Relaxed point defects in CuGa3As2Te2 (P-4m2)

Each is one defect in a periodic cell, named by the atoms that it adds and removes. Nearby atoms may have rearranged, and its site needn't be the most stable one. Unless it was free, the lattice is the bulk crystal's, which may come from another functional.

One Te vacancy (As16Cu8Ga24Te15, charge -2), relaxed in r2SCAN+rVV10:
63
Lattice="8.1959 8.1959 0 -8.1959 8.1959 0 0 0 11.7329" pbc="T T T"
Cu -0.092 4.063 0.044
Cu 8.106 8.236 0.044
Te 2.032 4.07 1.42
Te -6.161 8.231 1.417
Te -2.058 8.194 1.421
Te 2.055 8.214 1.404
Te -2.061 12.301 1.419
Te 2.052 12.285 1.403
Te -2.141 4.094 1.481
Te 6.056 8.205 1.48
Ga 1.98 2.052 3.121
Ga 6.114 6.135 3.1
Ga -2.081 6.164 3.101
Ga 2.021 6.177 3.063
Ga -2.072 10.249 3.068
Ga 6.114 10.248 3.138
Ga 2.044 10.25 3.077
Ga 2.021 14.323 3.062
As -0.014 6.17 4.439
As -4.126 10.248 4.443
As -0.014 10.249 4.444
As -0.014 14.327 4.439
As -0.044 2.053 4.51
As 4.066 6.149 4.459
As -4.129 6.15 4.458
As 4.066 10.249 4.505
Ga 4.046 4.099 5.845
Ga -4.151 8.201 5.845
Ga -0.013 8.209 5.85
Ga -4.027 4.112 5.918
Ga -0.12 4.154 5.887
Ga 8.076 8.148 5.886
Ga 4.17 8.188 5.918
Ga -0.012 12.289 5.85
As 1.994 4.073 7.195
As -6.202 8.227 7.195
As -2.078 8.217 7.214
As 2.043 8.216 7.232
As -2.077 12.282 7.214
As 2.043 12.281 7.234
As -2.051 3.934 7.375
As 6.146 8.368 7.375
Ga -2.116 6.086 8.469
Ga 2.036 6.121 8.542
Ga -6.16 6.18 8.544
Ga 6.08 6.217 8.468
Ga -2.118 10.25 8.606
Ga 1.7 2.052 8.672
Ga 2.179 10.248 8.683
Te 4.371 10.249 10.064
Te -0.054 6.034 10.184
Te -4.118 6.151 10.204
Te 4.077 6.152 10.201
Te -0.006 10.247 10.211
Te -4.218 10.251 10.162
Te -0.056 14.462 10.184
Ga -0.169 2.053 10.393
Cu -0.017 8.14 11.649
Cu 4.047 8.283 11.6
Cu 4.046 12.212 11.601
Cu -0.02 12.355 11.648
Cu 4.072 4.086 11.666
Cu -4.116 8.22 11.665

One As vacancy (As15Cu8Ga24Te16, charge -3), relaxed in r2SCAN+rVV10:
63
Lattice="8.1959 8.1959 0 -8.1959 8.1959 0 0 0 11.7329" pbc="T T T"
Cu -0.104 4.131 0.032
Cu 8.084 8.172 0.035
Cu -3.992 4.103 0.089
Cu 4.195 8.181 0.087
Te 2.053 4.122 1.412
Te -6.147 8.177 1.412
Te -2.062 8.221 1.436
Te -2.057 12.267 1.436
Te 2.073 8.222 1.481
Te 2.078 12.27 1.48
Te -2.001 3.933 1.666
Te 6.184 8.357 1.666
Ga -2.077 6.11 3.012
Ga 6.117 6.181 3.013
Ga 1.951 2.052 3.061
Ga 2.022 6.143 3.097
Ga -2.054 10.244 3.107
Ga 2.022 14.35 3.095
Ga 2.182 10.247 3.203
As 4.349 10.246 4.316
As -0.054 6.226 4.448
As -4.133 10.246 4.414
As 0.019 10.245 4.444
As -0.054 14.263 4.447
Ga -0.014 2.05 4.456
As -4.112 6.135 4.459
As 4.083 6.16 4.461
Ga -0.161 4.112 5.716
Ga 8.035 8.181 5.715
Ga 4.025 4.092 5.817
Ga -4.171 8.203 5.814
Ga -0.026 8.231 5.849
Ga 4.057 8.298 5.78
Ga 4.056 12.193 5.78
Ga -0.025 12.258 5.848
As -2.121 4.131 7.235
As 1.94 4.105 7.168
As -6.255 8.189 7.167
As -2.106 8.199 7.209
As 2.033 8.196 7.223
As 6.076 8.164 7.234
As -2.105 12.292 7.209
As 2.033 12.295 7.224
Ga 1.918 2.049 8.543
Ga 1.986 6.14 8.591
Ga 6.066 6.143 8.607
Ga -2.13 6.152 8.608
Ga -2.114 10.246 8.579
Ga 2.037 10.245 8.605
Ga 6.099 10.245 8.586
Ga 1.987 14.351 8.591
Te -0.06 6.152 10.241
Te -4.192 10.242 10.181
Te -0.04 10.249 10.219
Te -0.06 14.348 10.241
Te -0.067 2.052 10.272
Te -4.153 6.125 10.267
Te 4.043 6.162 10.265
Te 4.083 10.242 10.283
Cu 4.082 4.081 11.683
Cu -4.119 8.207 11.682
Cu 0.006 8.213 11.729
Cu 0.01 12.288 11.728

One As vacancy (As15Cu8Ga24Te16, charge +1), relaxed in r2SCAN+rVV10:
63
Lattice="8.1959 8.1959 0 -8.1959 8.1959 0 0 0 11.7329" pbc="T T T"
Cu -4.047 4.09 0.037
Cu -0.111 4.087 0.011
Cu 0.02 8.196 0.005
Cu 4.152 8.205 0.039
Cu 8.081 8.205 0.015
Cu 0.017 12.295 0.001
Te -6.19 8.152 1.449
Te -2.046 8.201 1.436
Te -2.044 12.299 1.438
Te 2.004 4.142 1.451
Te 2.083 8.194 1.476
Te 2.08 12.295 1.472
Te -2.024 3.992 1.623
Te 6.173 8.317 1.635
Ga -5.587 10.244 2.768
Ga -2.055 6.153 3.07
Ga 2.06 6.172 3.146
Ga 6.139 6.151 3.074
Ga -1.924 10.248 3.071
Ga 2.154 10.246 3.109
Ga 2.064 14.317 3.143
Ga -1.607 2.07 3.618
As -4.084 6.136 4.483
As -0.025 6.148 4.453
As 4.11 6.158 4.485
As -3.955 10.245 4.511
As 0.083 10.244 4.465
As 4.199 10.246 4.488
As -0.022 14.339 4.452
Ga -0.134 4.03 5.74
Ga 8.073 8.237 5.766
Ga 4.066 4.128 5.864
Ga -4.126 8.165 5.863
Ga -0.019 8.196 5.872
Ga 4.054 8.221 5.87
Ga -0.019 12.291 5.874
Ga 4.053 12.27 5.871
As -2.089 4.09 7.241
As 1.958 4.055 7.154
As -6.228 8.236 7.162
As -2.071 8.201 7.244
As 6.107 8.205 7.245
As -2.074 12.288 7.243
As 2.016 8.189 7.256
As 2.016 12.302 7.258
Ga 1.986 2.051 8.582
Ga 1.985 6.124 8.595
Ga 6.13 6.136 8.615
Ga -2.061 6.155 8.613
Ga -2.084 10.245 8.628
Ga 2.006 10.245 8.631
Ga 6.103 10.247 8.62
Ga 1.987 14.364 8.6
Te -0.04 2.046 10.25
Te -4.118 6.134 10.246
Te 4.074 6.159 10.248
Te -4.157 10.247 10.226
Te -0.028 6.137 10.27
Te -0.033 10.244 10.264
Te 4.067 10.246 10.266
Te -0.031 14.355 10.268
Cu 4.075 4.096 11.711
Cu -4.121 8.198 11.707

One Cu vacancy (As16Cu7Ga24Te16, charge -1), loosely relaxed in r2SCAN+rVV10:
63
Lattice="8.1959 8.1959 0 -8.1959 8.1959 0 0 0 11.7329" pbc="T T T"
Cu 0.014 8.2 0.01
Cu 4.185 8.195 0.035
Cu -4.178 8.196 0.06
Te 6.315 8.197 1.399
Te -2.021 4.094 1.469
Te 2.071 4.084 1.475
Te -6.245 8.199 1.486
Te -2.051 8.198 1.464
Te 2.104 8.197 1.465
Te -2.02 12.301 1.468
Te 2.071 12.31 1.477
Ga -2.045 6.144 3.103
Ga 2.061 6.141 3.102
Ga -6.13 6.181 3.11
Ga 6.159 6.195 3.069
Ga -6.131 10.215 3.112
Ga 6.159 10.199 3.069
Ga -2.044 10.252 3.103
Ga 2.062 10.253 3.103
As 0.003 2.055 4.48
As -4.084 6.148 4.487
As 0.008 6.152 4.474
As 4.115 6.154 4.466
As -4.083 10.247 4.486
As 0.009 10.244 4.474
As 4.116 10.242 4.467
As 0.004 14.339 4.479
Ga -4.094 4.095 5.862
Ga -0.008 4.101 5.862
Ga 4.102 4.105 5.861
Ga -4.103 8.198 5.874
Ga -0.006 8.198 5.864
Ga 4.098 8.197 5.862
Ga 8.192 8.197 5.861
Ga -0.009 12.294 5.863
As 2.044 4.102 7.242
As -6.154 8.198 7.25
As 2.044 8.198 7.244
As 6.142 8.198 7.246
As 2.044 12.294 7.242
As -2.052 4.102 7.252
As -2.05 8.197 7.256
As -2.053 12.292 7.252
Ga -2.03 2.056 8.635
Ga 1.985 2.061 8.637
Ga -2.081 6.147 8.634
Ga 2.025 6.148 8.62
Ga -2.083 10.247 8.634
Ga 2.025 10.249 8.621
Ga -2.032 14.339 8.633
Ga 1.986 14.336 8.636
Te 4.085 6.154 10.244
Te 4.086 10.237 10.245
Te -0.024 1.945 10.285
Te -0.019 6.134 10.266
Te -4.133 6.157 10.261
Te -4.133 10.236 10.261
Te -0.02 10.263 10.265
Te -0.025 14.45 10.282
Cu 0.014 4.035 11.69
Cu -4.086 4.095 11.724
Cu -4.085 12.297 11.724
Cu 0.015 12.363 11.69

One Ga vacancy (As16Cu8Ga23Te16, charge -3), loosely relaxed in r2SCAN+rVV10:
63
Lattice="8.1959 8.1959 0 -8.1959 8.1959 0 0 0 11.7329" pbc="T T T"
Cu -4.13 8.192 0.02
Cu 0.005 8.191 0.009
Te -2.029 4.094 1.479
Te 2.069 4.088 1.48
Te -6.156 8.192 1.524
Te -2.044 8.195 1.481
Te 2.083 8.192 1.469
Te 6.174 8.192 1.508
Te -2.029 12.292 1.477
Te 2.07 12.299 1.48
Ga -2.084 6.143 3.126
Ga 2.059 6.141 3.116
Ga -2.081 10.246 3.127
Ga 2.059 10.244 3.114
Ga -1.954 2.065 3.176
Ga 1.917 2.063 3.198
Ga -1.952 14.32 3.178
Ga 1.915 14.323 3.199
As 4.112 6.147 4.476
As -4.132 6.155 4.494
As -0.005 6.154 4.472
As -4.13 10.23 4.494
As -0.003 10.227 4.473
As 4.11 10.238 4.475
As -0.035 1.914 4.671
As -0.035 14.474 4.673
Ga -0.009 4.063 5.809
Ga -0.008 12.322 5.804
Ga 4.094 4.094 5.866
Ga 0.008 8.19 5.867
Ga 4.198 8.193 5.915
Ga 4.093 12.291 5.866
Ga -4.172 8.192 5.951
As 6.406 8.193 7.003
As -6.329 8.194 7.096
As -2.048 4.092 7.249
As 2.039 4.081 7.248
As -2.044 8.193 7.246
As 2.076 8.194 7.23
As -2.046 12.294 7.247
As 2.037 12.304 7.246
Ga 6.146 6.259 8.509
Ga 6.146 10.125 8.509
Ga -2.074 6.137 8.618
Ga 2.044 6.137 8.606
Ga -6.151 6.244 8.553
Ga -6.15 10.142 8.554
Ga -2.074 10.25 8.618
Ga 2.044 10.25 8.607
Te -0.013 2.044 10.222
Te -0.006 6.144 10.249
Te 4.116 6.147 10.221
Te -0.007 10.239 10.25
Te 4.117 10.24 10.221
Te -0.013 14.339 10.22
Te -4.121 6.144 10.258
Te -4.12 10.24 10.259
Cu 0.008 4.081 11.725
Cu 4.108 4.107 11.725
Cu -8.191 8.19 11.722
Cu 4.131 8.194 11.721
Cu 0.01 12.303 11.724
Cu 4.108 12.279 11.726

One interstitial As atom (As17Cu8Ga24Te16, charge +1), loosely relaxed in r2SCAN+rVV10:
65
Lattice="8.1959 8.1959 0 -8.1959 8.1959 0 0 0 11.7329" pbc="T T T"
Cu -4.131 8.126 0.022
Cu -0.017 12.24 0.015
Cu -0.059 16.266 0.011
As 2.112 2.737 0.841
Te 2.076 5.249 1.023
Te 2.086 12.266 1.448
Te -1.971 4.069 1.474
Te -6.179 7.937 1.488
Te -2.058 8.171 1.479
Te 6.117 8.166 1.487
Te 2.031 8.392 1.508
Te -2.078 12.262 1.473
Ga -2.051 6.126 3.106
Ga -6.108 10.077 3.095
Ga -2.037 10.218 3.117
Ga 6.158 10.219 3.116
Ga -2.043 14.316 3.11
Ga 2.068 10.354 3.175
Ga 2.06 14.193 3.164
Ga 2.066 6.424 3.322
As 0.034 2.032 4.447
As -4.084 6.105 4.496
As -0.029 6.143 4.522
As 4.137 6.137 4.535
As -4.092 10.217 4.47
As 0.004 10.242 4.494
As 4.121 10.236 4.501
As -0.001 14.303 4.487
Ga -8.177 8.181 5.83
Ga 0.011 4.061 5.859
Ga -4.11 8.176 5.851
Ga -0.007 8.2 5.881
Ga 4.11 8.19 5.89
Ga -4.128 12.251 5.869
Ga -0.008 12.273 5.871
Ga 4.104 12.268 5.875
As -2.046 4.074 7.22
As -6.151 8.167 7.237
As -2.063 8.184 7.218
As 6.173 8.191 7.212
As -2.058 12.271 7.21
As 2.046 12.272 7.238
As 2.037 4.074 7.263
As 2.048 8.177 7.253
Ga -2.013 14.322 8.544
Ga 2.015 2.016 8.613
Ga -2.097 6.129 8.552
Ga 2.02 6.128 8.629
Ga -2.01 10.235 8.565
Ga 2.034 10.233 8.614
Ga 6.104 10.227 8.571
Ga 2.036 14.311 8.611
Te -0.072 1.931 10.225
Te -4.103 6.107 10.227
Te -0.088 6.109 10.214
Te 4.161 6.149 10.182
Te -4.052 10.143 10.188
Te -0.011 10.203 10.246
Te 4.088 10.228 10.234
Te -0.02 14.27 10.227
Cu 0.093 3.977 11.699
Cu -4.041 4.074 11.731
Cu -0.033 8.166 11.728
Cu 4.065 8.192 11.729
Cu -4.148 12.211 11.663

One interstitial As atom (As17Cu8Ga24Te16, charge +3), loosely relaxed in r2SCAN+rVV10:
65
Lattice="8.1959 8.1959 0 -8.1959 8.1959 0 0 0 11.7329" pbc="T T T"
Cu -4.065 4.109 0.015
Cu -0.032 8.195 0.004
Cu -4.067 12.279 0.015
Cu -8.189 8.191 0.203
Te -2.006 4.138 1.448
Te -5.78 8.195 1.429
Te 5.81 8.196 1.367
Te -2.006 12.252 1.446
Te 2.092 4.132 1.458
Te -2.043 8.196 1.525
Te 2.03 8.196 1.519
Te 2.094 12.262 1.458
As 8.178 8.188 2.634
Ga 6.01 6.027 3.122
Ga -2.048 6.127 3.139
Ga 2.042 6.13 3.137
Ga -2.049 10.265 3.139
Ga 2.043 10.262 3.136
Ga 6.015 10.363 3.124
Ga 2.167 2.172 3.151
Ga -6.023 6.023 3.152
As -0.005 2.061 4.438
As -0.004 14.333 4.436
As -0.002 6.168 4.481
As -0.001 10.222 4.479
As -4.044 6.131 4.558
As 4.046 6.142 4.552
As 4.048 10.25 4.55
As -4.048 10.261 4.555
Ga 4.1 4.104 5.94
Ga -0.004 4.171 5.877
Ga -4.087 8.197 5.91
Ga 0.004 8.195 5.874
Ga 4.088 8.197 5.916
Ga 8.185 8.197 5.893
Ga -0.005 12.217 5.877
Ga 4.102 12.287 5.94
As -6.155 8.196 7.247
As -2.02 4.068 7.272
As 2.015 4.083 7.257
As -2.03 8.196 7.253
As 2.032 8.197 7.26
As 6.145 8.197 7.269
As -2.022 12.323 7.27
As 2.016 12.309 7.255
Ga 2.003 2.033 8.62
Ga -2.018 6.146 8.604
Ga 1.999 6.142 8.606
Ga -2.018 10.245 8.604
Ga 1.998 10.251 8.607
Ga 2.004 14.358 8.619
Ga 6.158 6.169 8.65
Ga 6.159 10.223 8.653
Te -4.096 6.084 10.188
Te 4.067 6.084 10.218
Te -4.096 10.304 10.188
Te 4.066 10.306 10.219
Te -0.001 2.018 10.32
Te -0.009 6.143 10.27
Te -0.01 10.248 10.271
Te 0 14.37 10.316
Cu -3.819 8.193 11.476
Cu 3.774 8.195 11.468
Cu 0.037 4.094 11.726
Cu 0.038 12.296 11.727

One interstitial As atom (As17Cu8Ga24Te16, charge -1), loosely relaxed in r2SCAN+rVV10:
65
Lattice="8.1959 8.1959 0 -8.1959 8.1959 0 0 0 11.7329" pbc="T T T"
Cu 0.074 4.101 0.014
Cu 0.009 8.166 0.005
Cu 4.121 8.201 0.042
Cu -4.094 8.235 0.064
Te -2.086 4.154 1.343
Te 2.203 4.109 1.402
Te 6.182 8.145 1.483
Te -6.154 8.187 1.518
Te -2.008 8.206 1.505
Te 2.071 8.186 1.484
Te -1.966 12.258 1.478
Te 2.093 12.272 1.498
Ga 5.9 10.215 3.037
Ga -6.11 6.129 3.138
Ga -2.001 6.121 3.105
Ga 2.052 6.11 3.095
Ga -1.959 10.242 3.148
Ga 2.028 10.22 3.122
Ga -2.058 14.289 3.118
Ga -6.158 10.227 3.157
As -0.277 3.056 3.591
As -3.997 10.231 4.444
As -4.055 6.126 4.488
As 4.102 6.107 4.485
As 0.031 6.223 4.525
As 4.016 10.203 4.532
As 0.049 10.262 4.526
As 0.009 14.221 4.47
As 0.973 1.729 5.424
Ga -0.02 4.109 5.862
Ga 4.082 8.135 5.881
Ga -4.071 8.191 5.872
Ga 0.04 8.241 5.869
Ga -4.08 12.248 5.87
Ga 0.024 12.258 5.917
Ga 4.102 12.277 5.876
Ga -0.03 16.099 5.984
As -2.044 4.051 7.25
As -2.012 8.174 7.249
As 2.074 4.147 7.272
As -6.067 8.06 7.342
As 6.114 8.122 7.28
As 2.063 8.185 7.279
As -2.037 12.255 7.271
As 2.08 12.267 7.291
Ga -2.016 6.119 8.614
Ga -6.156 10.215 8.557
Ga -2.05 10.203 8.637
Ga 2.059 10.216 8.629
Ga 6.165 10.197 8.619
Ga -6.047 6.068 8.716
Ga 2.126 6.152 8.656
Ga -2.043 14.289 8.653
Te 0.021 2.043 10.249
Te 0.038 6.131 10.247
Te -4.108 10.235 10.247
Te -4.023 6.163 10.319
Te 4.152 6.165 10.302
Te 0.011 10.22 10.266
Te 4.108 10.217 10.254
Te 0.03 14.325 10.264
Cu -8.176 8.19 11.723
Cu -3.969 12.285 11.69
Cu 0.056 12.277 11.724
Cu 4.043 12.285 11.659

One interstitial As atom (As17Cu8Ga24Te16, charge -3), loosely relaxed in r2SCAN+rVV10:
65
Lattice="8.1959 8.1959 0 -8.1959 8.1959 0 0 0 11.7329" pbc="T T T"
Cu -0.034 4.154 0.034
Cu 4.027 8.168 0.047
Cu 0.02 12.302 0.048
Cu -0.104 8.218 0.107
Te -6.353 7.581 0.8
Te -2.085 4.139 1.488
Te 2.06 4.157 1.453
Te -2.17 8.2 1.531
Te 1.994 8.157 1.535
Te 2.077 12.213 1.532
Te -2.058 12.273 1.486
Te 6.071 8.212 1.558
Ga 6.076 6.106 3.134
As -5.485 8.395 3.116
Ga 6.041 10.311 3.14
Ga -2.146 6.143 3.191
Ga 1.993 6.128 3.179
Ga 2.007 10.203 3.151
Ga -2.155 10.262 3.193
Ga 1.878 2.362 3.307
Ga 1.916 14.232 3.253
As 4.05 6.146 4.541
As -0.068 6.17 4.532
As -0.056 10.217 4.505
As 4.035 10.21 4.543
As -0.185 2.244 4.566
As -4.128 6.049 4.64
As -0.157 14.219 4.561
As -4.111 10.371 4.684
Ga -7.659 8.235 5.383
Ga -4.042 8.199 5.937
Ga 0.036 8.207 5.881
Ga 4.171 8.184 5.931
Ga -0.009 12.212 5.921
Ga -0.039 4.19 5.969
Ga 4.16 4.179 6.019
Ga 4.162 12.22 5.956
As 6.342 8.202 7.076
As 2.036 4.136 7.314
As -6.105 8.198 7.293
As -1.991 8.202 7.3
As 2.075 8.195 7.277
As 2.049 12.249 7.285
As -2.04 4.057 7.353
As -2.012 12.303 7.36
Ga 6.18 6.24 8.515
Ga -6.113 6.121 8.613
Ga -1.983 6.13 8.606
Ga 6.203 10.141 8.572
Ga -6.1 10.253 8.639
Ga 2.062 6.174 8.675
Ga -2.001 10.241 8.686
Ga 2.09 10.222 8.67
Te -4.01 6.06 10.194
Te 4.156 6.169 10.244
Te -0.04 14.311 10.213
Te 0.002 2.121 10.255
Te 0.007 6.199 10.306
Te 0.041 10.245 10.331
Te 4.158 10.191 10.276
Te -4.067 10.259 10.305
Cu -4.088 8.138 11.594
Cu 7.866 8.267 11.565
Cu 4.114 4.13 11.716
Cu 4.078 12.249 11.715

One interstitial As atom (As17Cu8Ga24Te16, charge +2, atomic moments summing to 0.6 μB), relaxed in r2SCAN+rVV10:
65
Lattice="8.1959 8.1959 0 -8.1959 8.1959 0 0 0 11.7329" pbc="T T T"
Cu -4.063 4.105 0.042
Cu -0.041 8.196 0.004
Cu -4.063 12.287 0.042
Cu 8.152 8.198 0.074
Te 5.72 8.205 1.287
Te -5.801 8.198 1.424
Te -1.995 4.121 1.466
Te 2.086 4.111 1.474
Te -2.04 8.198 1.544
Te 2.004 8.196 1.541
Te -1.993 12.276 1.464
Te 2.086 12.282 1.474
As 8.09 8.17 2.438
Ga -2.105 2.119 3.124
Ga -2.099 14.273 3.126
Ga 2.12 2.131 3.166
Ga -2.039 6.117 3.158
Ga 2.046 6.117 3.151
Ga -2.04 10.279 3.158
Ga 2.046 10.276 3.152
Ga 2.12 14.258 3.169
As 0.004 2.073 4.504
As -4.057 6.131 4.549
As 4.082 6.145 4.524
As 0.006 6.153 4.508
As 0.005 10.236 4.508
As 4.08 10.248 4.525
As -4.058 10.262 4.548
As 0.007 14.307 4.519
Ga -4.08 4.088 5.928
Ga 0.011 4.131 5.898
Ga -8.193 8.194 5.896
Ga -4.078 8.196 5.904
Ga 0.006 8.194 5.878
Ga 4.094 8.196 5.893
Ga 0.013 12.249 5.909
Ga -4.08 12.304 5.927
As -2.025 4.082 7.277
As 2.04 4.094 7.263
As -6.141 8.196 7.255
As -2.03 8.195 7.264
As 2.045 8.195 7.256
As 6.147 8.195 7.258
As -2.027 12.308 7.28
As 2.043 12.296 7.268
Ga 2.03 2.04 8.62
Ga -2.029 6.143 8.613
Ga 2.007 6.141 8.605
Ga 6.146 6.165 8.633
Ga -2.03 10.247 8.615
Ga 2.008 10.248 8.607
Ga 6.146 10.226 8.632
Ga 2.03 14.352 8.621
Te -4.088 6.088 10.217
Te 4.064 6.078 10.218
Te -4.089 10.304 10.218
Te 4.065 10.314 10.218
Te -0.004 2.049 10.281
Te -0.006 6.145 10.268
Te -0.007 10.246 10.269
Te -0.004 14.344 10.282
Cu 3.683 8.196 11.429
Cu -3.834 8.195 11.506
Cu 0.038 4.101 11.732
Cu 0.039 12.291 11.73

Te in place of one Cu atom (As16Cu7Ga24Te17, charge +1), loosely relaxed in r2SCAN+rVV10:
64
Lattice="8.1959 8.1959 0 -8.1959 8.1959 0 0 0 11.7329" pbc="T T T"
Cu 4.025 4.103 0.015
Cu 0.16 8.246 0.007
Cu 4.028 12.288 0.01
Cu -0.101 4.242 0.116
Cu 4.298 8.192 0.089
Cu -0.105 12.209 0.132
Te -2.14 4.088 1.532
Te 1.993 4.087 1.495
Te -1.872 8.196 1.487
Te 2.193 8.195 1.483
Te -2.149 12.296 1.541
Te 2 12.287 1.501
Te 6.347 8.179 1.57
Te -5.74 8.179 1.745
Ga -2.07 6.155 3.128
Ga 2.015 6.155 3.12
Ga -2.069 10.227 3.132
Ga 2.026 10.224 3.128
Ga 6.098 10.205 3.143
Ga 1.989 2.105 3.206
Ga 6.085 6.172 3.154
Ga 1.979 14.265 3.209
As -0.056 2.061 4.536
As -0.024 6.148 4.497
As -4.123 6.155 4.495
As 4.052 6.162 4.49
As -4.118 10.25 4.503
As -0.021 10.236 4.497
As 4.065 10.232 4.493
As -0.062 14.323 4.539
Ga -4.081 4.102 5.818
Ga -4.076 12.31 5.827
Ga 0.007 4.115 5.894
Ga -4.137 8.2 5.872
Ga -0.035 8.193 5.878
Ga 4.036 8.195 5.871
Ga 8.168 8.193 5.88
Ga 0.005 12.269 5.892
As -2.08 4.13 7.222
As 2.099 4.138 7.204
As 6.098 8.191 7.239
As 2.091 12.244 7.206
As -2.069 12.273 7.232
As -6.179 8.187 7.252
As -2.089 8.197 7.251
As 2.007 8.191 7.266
Ga -6.099 10.278 8.546
Ga 5.952 10.262 8.538
Ga 2.094 14.29 8.546
Ga 2.021 6.148 8.629
Ga 5.974 6.13 8.56
Ga -2.097 6.156 8.623
Ga -2.099 10.243 8.617
Ga 2.024 10.233 8.629
Te -0.094 2.516 9.969
Te -0.066 13.992 10.053
Te -0.038 10.256 10.248
Te -4.123 6.132 10.271
Te -0.036 6.221 10.259
Te 4.049 6.164 10.306
Te 4.048 10.222 10.306
Te -4.116 10.263 10.27
Te -7.4 8.278 11.057
Cu -3.879 8.198 11.696

Te in place of one Cu atom (As16Cu7Ga24Te17, charge +2, atomic moments summing to 0.7 μB), loosely relaxed in r2SCAN+rVV10:
64
Lattice="8.1959 8.1959 0 -8.1959 8.1959 0 0 0 11.7329" pbc="T T T"
Cu -0.082 4.142 0.035
Cu 4.049 4.113 0.023
Cu 4.18 8.202 0.021
Cu -0.082 12.248 0.028
Cu 4.051 12.286 0.024
Te -1.973 8.198 1.387
Te 6.295 8.201 1.414
Te -2.105 4.104 1.5
Te 1.997 4.086 1.468
Te 2.128 8.203 1.474
Te -2.104 12.299 1.496
Te 1.997 12.329 1.464
Te -5.479 8.209 2.161
Ga -2.084 6.168 3.103
Ga 2.015 6.151 3.106
Ga 6.111 6.192 3.077
Ga -2.086 10.234 3.098
Ga 6.111 10.209 3.076
Ga 2.014 10.26 3.101
Ga 2.002 2.242 3.31
Ga 2.008 14.172 3.311
As 4.072 10.238 4.447
As -0.085 2.061 4.53
As -0.034 6.165 4.465
As 4.073 6.163 4.451
As -0.035 10.237 4.461
As -0.083 14.344 4.529
As -4.08 6.106 4.568
As -4.082 10.292 4.563
Ga 4.021 8.202 5.814
Ga -0.039 4.133 5.863
Ga 4.147 4.153 5.871
Ga -4.139 8.2 5.897
Ga -0.024 8.202 5.854
Ga 8.169 8.202 5.892
Ga 4.147 12.242 5.871
Ga -0.04 12.27 5.86
As 2.05 4.148 7.182
As -2.072 8.202 7.235
As 2.011 8.2 7.24
As 6.068 8.204 7.195
As 2.05 12.248 7.178
As -2.054 4.103 7.275
As -6.187 8.199 7.278
As -2.055 12.297 7.274
Ga 2.038 2.125 8.546
Ga 2.04 14.271 8.539
Ga -2.077 6.17 8.605
Ga 2.012 6.154 8.599
Ga 5.988 6.179 8.551
Ga -2.076 10.232 8.609
Ga 2.01 10.244 8.6
Ga 5.993 10.224 8.56
Te -0.086 2.229 10.127
Te -0.092 14.153 10.105
Te -4.127 6.086 10.223
Te -0.031 6.143 10.239
Te -0.03 10.238 10.245
Te -4.128 10.309 10.226
Te 4.033 6.153 10.273
Te 4.032 10.248 10.273
Te -6.974 8.178 11.515
Cu -4.219 8.196 11.633
Cu 0.105 8.187 11.709

Cu in place of one Te atom (As16Cu9Ga24Te15, charge +1), loosely relaxed in r2SCAN+rVV10:
64
Lattice="8.1959 8.1959 0 -8.1959 8.1959 0 0 0 11.7329" pbc="T T T"
Cu 0.01 12.393 0.009
Cu 0.005 16.2 0.211
Cu -0.009 4.444 0.311
Te -2.02 8.2 1.446
Te 2.062 8.207 1.448
Te -2.125 4.093 1.499
Te 2.125 4.097 1.485
Te -6.069 8.194 1.48
Te 6.09 8.199 1.489
Te -2.038 12.301 1.453
Te 2.082 12.3 1.453
Ga -2.041 2.049 3.128
Ga 2.037 2.048 3.121
Ga -6.119 6.12 3.121
Ga -2.059 6.17 3.112
Ga 2.067 6.176 3.11
Ga -2.039 10.242 3.084
Ga 2.044 10.248 3.089
Ga -2.067 14.322 3.122
As 0.002 2.046 4.48
As -4.08 6.143 4.517
As 4.093 6.137 4.521
As 0.009 6.167 4.457
As -4.091 10.236 4.453
As 0.004 10.239 4.465
As 4.095 10.238 4.471
As 0.008 14.308 4.45
Ga 0.009 4.126 5.831
Ga 0.008 16.349 5.82
Ga -4.084 8.217 5.867
Ga -0.004 8.203 5.861
Ga 4.087 8.216 5.873
Ga -4.129 12.249 5.878
Ga -0.008 12.273 5.855
Ga 4.123 12.257 5.879
As -6.16 8.221 7.217
As 6.175 8.2 7.222
As -2.065 12.255 7.233
As 2.059 12.276 7.228
As -1.994 4.074 7.253
As 2.003 4.067 7.265
As -2.043 8.199 7.258
As 2.044 8.188 7.253
Ga 6.061 6.133 8.537
Ga -6.089 6.158 8.531
Ga -2.073 6.134 8.594
Ga 2.043 6.128 8.6
Ga 2.088 10.243 8.621
Ga -1.753 2.056 8.663
Ga 1.721 2.057 8.704
Ga -2.128 10.237 8.652
Cu -0.011 0.677 9.579
Te -0.01 14.444 10.143
Te -4.108 6.143 10.236
Te -0.012 6.118 10.223
Te 4.086 6.144 10.243
Te -4.252 10.241 10.236
Te 4.239 10.231 10.186
Te -0.003 10.322 10.26
Cu -4.061 8.204 11.693
Cu 0.007 8.215 11.679
Cu 4.072 8.22 11.679
Cu -4.07 12.279 11.689
Cu 4.073 12.253 11.651
